Relaxed surfaces of SAs2Tb3 (C2/m)

Miller indices refer to the conventional cell with roughly a = 7.0 Å, b = 12.1 Å, c = 7.0 Å, beta = 109.5°. A slab's termination, or an adsorbate's site, needn't be the most stable one. Unless it was free, the lattice is the bulk crystal's, which may come from another functional.

A (10-1) slab (16 As, 8 S and 24 Tb atoms), relaxed in r2SCAN+rVV10:
48
Lattice="8.0847 0 0 0 12.1392 0 0 0 23.9626" pbc="T T F"
As 0.022 6.07 7.546
As 4.037 2.015 7.557
As 4.025 6.07 7.58
As 4.037 10.124 7.557
S 0.008 2 7.693
S 0.008 10.139 7.693
Tb 2.033 0 7.838
Tb 6.049 0 7.844
Tb 6.058 4.052 7.795
Tb 6.058 8.088 7.795
Tb 2.033 4.049 7.858
Tb 2.033 8.091 7.858
Tb 0.015 6.07 10.532
Tb 4.042 6.07 10.534
As 2.03 0 10.581
As 6.065 0 10.586
Tb 0.003 2.026 10.569
Tb 4.049 2.032 10.563
S 2.026 4.049 10.562
As 6.071 4.05 10.55
S 2.026 8.09 10.562
As 6.071 8.089 10.55
Tb 0.003 10.113 10.569
Tb 4.049 10.108 10.563
Tb 2.039 0 13.429
Tb 6.066 0 13.431
As 0.01 2.019 13.412
S 4.055 2.021 13.4
Tb 2.032 4.038 13.4
Tb 6.078 4.044 13.394
As 0.016 6.07 13.376
As 4.051 6.07 13.382
Tb 2.032 8.101 13.4
Tb 6.078 8.095 13.394
As 0.01 10.12 13.412
S 4.055 10.118 13.4
Tb 4.048 2.021 16.104
Tb 0.031 6.07 16.118
Tb 4.047 6.07 16.125
Tb 4.048 10.118 16.104
Tb 0.023 2.018 16.168
Tb 0.023 10.121 16.168
S 6.073 4.069 16.27
S 6.073 8.07 16.27
As 2.056 0 16.383
As 6.059 0 16.417
As 2.044 4.054 16.405
As 2.044 8.085 16.405

A (131) slab (16 As, 8 S and 24 Tb atoms), relaxed in r2SCAN+rVV10:
48
Lattice="9.0396 0 0 3.6033 10.8567 0 0 0 23.9689" pbc="T T F"
As 7.707 0.465 7.57
As 5.88 4.085 7.561
As 4.074 7.688 7.572
As 7.661 9.496 7.556
S 2.25 2.279 7.698
S 9.491 5.861 7.691
Tb 4.982 1.359 7.813
Tb 8.575 3.161 7.835
Tb 3.178 4.986 7.829
Tb 10.397 8.606 7.798
Tb 6.774 6.789 7.863
Tb 4.957 10.401 7.862
Tb 4.064 7.698 10.539
Tb 7.673 9.502 10.54
Tb 7.69 0.449 10.561
As 4.975 1.356 10.577
Tb 2.264 2.257 10.57
As 8.584 3.168 10.58
Tb 5.869 4.073 10.562
As 3.162 4.98 10.565
Tb 9.483 5.886 10.563
S 6.773 6.79 10.567
As 10.387 8.596 10.554
S 4.965 10.402 10.568
S 7.678 0.455 13.401
Tb 4.969 1.354 13.429
As 2.256 2.26 13.415
Tb 8.579 3.158 13.429
S 5.87 4.066 13.402
Tb 3.16 4.971 13.406
As 9.481 5.876 13.404
Tb 6.774 6.784 13.407
As 4.059 7.689 13.389
Tb 10.379 8.6 13.399
As 7.668 9.5 13.392
Tb 4.953 10.407 13.408
Tb 7.686 0.456 16.107
Tb 5.869 4.068 16.106
Tb 9.465 5.871 16.14
Tb 4.068 7.696 16.134
Tb 2.245 2.25 16.171
Tb 7.661 9.498 16.156
S 3.152 4.995 16.278
S 10.393 8.577 16.271
As 4.982 1.361 16.413
As 8.569 3.169 16.397
As 6.763 6.772 16.408
As 4.936 10.392 16.399
